Relaxed crystal structures

MgZn3O4 (Pmn21), relaxed in r2SCAN:
{"group": "Pmn2_1", "cell": {"a": 6.486, "b": 5.616, "c": 5.187}, "sites": [["Mg", "2a", 0, 0.166, 0], ["Zn", "2a", 0, 0.8307, 0.5003], ["Zn", "4b", 0.2499, 0.3342, 0.5], ["O", "2a", 0, 0.1658, 0.3806], ["O", "2a", 0, 0.8339, 0.8825], ["O", "4b", 0.2487, 0.3326, 0.8822]]}

LiMg31O32 (Pm-3m), relaxed in r2SCAN:
{"group": "Pm-3m", "cell": {"a": 8.406}, "sites": [["Li", "1a", 0, 0, 0], ["Mg", "1b", 0.5, 0.5, 0.5], ["Mg", "3c", 0, 0.5, 0.5], ["Mg", "3d", 0.5, 0, 0], ["Mg", "12i", 0, 0.2468, 0.2468], ["Mg", "12j", 0.5, 0.2494, 0.2494], ["O", "6e", 0.2559, 0, 0], ["O", "6f", 0.2503, 0.5, 0.5], ["O", "12h", 0.2509, 0.5, 0], ["O", "8g", 0.2501, 0.2501, 0.2501]]}

La2MgTiO6 (P21/c), relaxed in r2SCAN:
{"group": "P2_1/n", "cell": {"a": 5.558, "b": 5.587, "c": 7.865, "beta": 90.09}, "sites": [["La", "4e", 0.5068, 0.5321, 0.2505], ["Mg", "2c", 0, 0.5, 0], ["Ti", "2b", 0.5, 0, 0], ["O", "4e", 0.2231, 0.2086, 0.9596], ["O", "4e", 0.292, 0.7212, 0.9579], ["O", "4e", 0.4225, 0.9828, 0.243]]}

Hf3TiO8 (P-1), relaxed in r2SCAN:
{"group": "P-1", "cell": {"a": 7.378, "b": 6.69, "c": 7.214, "alpha": 63.06, "beta": 65.32, "gamma": 60.64}, "sites": [["Ti", "2i", 0.7468, 0.9562, 0.8027], ["Hf", "2i", 0.2406, 0.4718, 0.3006], ["Hf", "2i", 0.1943, 0.0138, 0.7664], ["Hf", "2i", 0.6918, 0.5249, 0.2619], ["O", "2i", 0.0412, 0.8018, 0.7705], ["O", "2i", 0.5598, 0.3043, 0.2637], ["O", "2i", 0.2392, 0.1123, 0.4365], ["O", "2i", 0.7354, 0.6258, 0.9414], ["O", "2i", 0.1406, 0.83, 0.1108], ["O", "2i", 0.6453, 0.3182, 0.6202], ["O", "2i", 0.3775, 0.0865, 0.8718], ["O", "2i", 0.8812, 0.5927, 0.3635]]}

MgGa2O4 (P4122), relaxed in r2SCANh:
{"group": "P4_122", "cell": {"a": 5.832, "c": 8.239}, "sites": [["Ga", "4a", 0, 0.2573, 0], ["Mg", "4b", 0.5, 0.2552, 0], ["Ga", "4c", 0.2466, 0.2466, 0.375], ["O", "8d", 0.9866, 0.2417, 0.2399], ["O", "8d", 0.5105, 0.2418, 0.2492]]}

MgZn3O4 (Pmc21), relaxed in r2SCANh:
{"group": "Pmc2_1", "cell": {"a": 3.245, "b": 11.203, "c": 5.167}, "sites": [["Zn", "2a", 0, 0.0829, 0.001], ["Mg", "2b", 0.5, 0.1658, 0.4985], ["Zn", "2b", 0.5, 0.3334, 0], ["Zn", "2a", 0, 0.417, 0.4972], ["O", "2a", 0, 0.0842, 0.3837], ["O", "2b", 0.5, 0.1663, 0.8803], ["O", "2b", 0.5, 0.3325, 0.3824], ["O", "2a", 0, 0.4162, 0.8806]]}

MgMn5O6 (P21), relaxed in r2SCANh:
{"group": "P2_1", "cell": {"a": 3.29, "b": 5.357, "c": 17.44, "beta": 90.78}, "sites": [["Mg", "2a", 0.0121, 0, 0.1103], ["Mn", "2a", 0.0151, 0.5015, 0.2185], ["Mn", "2a", 0.0231, 0.9986, 0.4456], ["Mn", "2a", 0.4592, 0.4975, 0.723], ["Mn", "2a", 0.4923, 0.4986, 0.386], ["Mn", "2a", 0.4955, 0.5018, 0.0527], ["O", "2a", 0.0032, 0.8784, 0.5562], ["O", "2a", 0.0042, 0.3684, 0.1085], ["O", "2a", 0.0314, 0.8844, 0.2172], ["O", "2a", 0.4814, 0.3785, 0.6124], ["O", "2a", 0.4811, 0.8786, 0.7244], ["O", "2a", 0.4917, 0.3845, 0.9409]]}

Ti2IrO6 (P42/mnm), relaxed in r2SCANh:
{"group": "P4_2/mnm", "cell": {"a": 4.585, "c": 8.966}, "sites": [["Ir", "2a", 0, 0, 0], ["Ti", "4e", 0, 0, 0.3303], ["O", "4f", 0.3039, 0.3039, 0], ["O", "8j", 0.3003, 0.3003, 0.3297]]}

MgAl2O4 (Imma), relaxed in r2SCAN:
{"group": "Imma", "cell": {"a": 5.646, "b": 11.542, "c": 8.056}, "sites": [["Al", "4a", 0, 0, 0], ["Al", "4e", 0, 0.25, 0.9776], ["Mg", "8g", 0.25, 0.1276, 0.25], ["Al", "8h", 0, 0.1185, 0.6321], ["O", "4e", 0, 0.25, 0.2114], ["O", "4e", 0, 0.25, 0.7465], ["O", "8h", 0, 1.0035, 0.2353], ["O", "16j", 0.2339, 0.1232, 0.991]]}

MgAl2O4 (Imma), relaxed in HSE06:
{"group": "Imma", "cell": {"a": 5.64, "b": 11.533, "c": 8.054}, "sites": [["Al", "4a", 0, 0, 0], ["Al", "4e", 0, 0.25, 0.9775], ["Mg", "8g", 0.25, 0.1276, 0.25], ["Al", "8h", 0, 0.1184, 0.6325], ["O", "4e", 0, 0.25, 0.2107], ["O", "4e", 0, 0.25, 0.7466], ["O", "8h", 0, 0.0036, 0.235], ["O", "16j", 0.2339, 0.1232, 0.9907]]}
